Crystal record: IrCuC4 (Cmmm)

This crystal was modelled from IrCuO4 (Cmmm; itself a constructed crystal) by replacing O by C.

How was it computed?
Structure relaxed by r2SCAN in our DFT code. Relaxed separately: the hybrid HSE06 (our DFT code), PBEsol (our DFT code) and the machine-learned potential SevenNet-l3i5.

Computing times, on virtual CPUs of a shared AMD EPYC server
Method | k-points | One run
r2SCAN (our DFT code) | 9×9×13 | 39 s on 1 CPU
r2SCAN (VASP) | 9×9×13 | not given
PBEsol (our DFT code) | 9×9×13 | 33 s on 1 CPU
r2SCAN+rVV10 (our DFT code) | 9×9×13 | 30 s on 1 CPU
HISS (our DFT code) | 7×7×11 | 28 s on 4 CPUs
HSE06 (our DFT code) | 7×7×11 | 29 s on 4 CPUs
SevenNet-l3i5 | n/a | under 1 s on 1 CPU
One run is the wall time to compute the 6-atom cell from scratch, at fixed geometry with those k-points, plus any analysis of its bands, orbitals and charges, which differs between methods.

A machine-learned potential finds that this structure, once disturbed, distorts and gains at least 1038 meV per atom. The formation energy's elemental references include diamond-cubic C. HSE06 tends to make a metal's bands too wide and its moments too large, so a GGA is often nearer to measurement. The density of states is a broadened average over interpolated bands, and can be 20% or more from the value at the Fermi level itself.

What does the calculation predict?
Property | r2SCAN | HSE06 | PBEsol | SevenNet-l3i5
Formation energy (eV/atom) | 2.088 | 2.377 | 2.117 | 2.048
Volume per atom (Å³) | 10.84 | 10.72 | 10.63 | 10.96
Density of states at E_F (states/eV per atom) | 0.46 | 0.31 | 0.49 | n/a
Highest phonon at Γ (cm⁻¹) | n/a | 763 | 764 | 875

It has no band gap in r2SCAN. It has none in HISS or HSE06 either.

What is known of its stability?
At 0 K, PBEsol finds almost no stiffness against one strain. In r2SCAN it is unstable against its elements.

Where are the atoms?
data_IrCuC4
_symmetry_space_group_name_H-M 'Cmmm'
_symmetry_Int_Tables_number 65
_cell_length_a 6.516
_cell_length_b 6.53
_cell_length_c 3.056
_cell_angle_alpha 90
_cell_angle_beta 90
_cell_angle_gamma 90
loop_
_atom_site_label
_atom_site_fract_x
_atom_site_fract_y
_atom_site_fract_z
C1 0 0.1925 0.5
C2 0.2945 0 0
Cu1 0 0 0
Ir1 0 0.5 0.5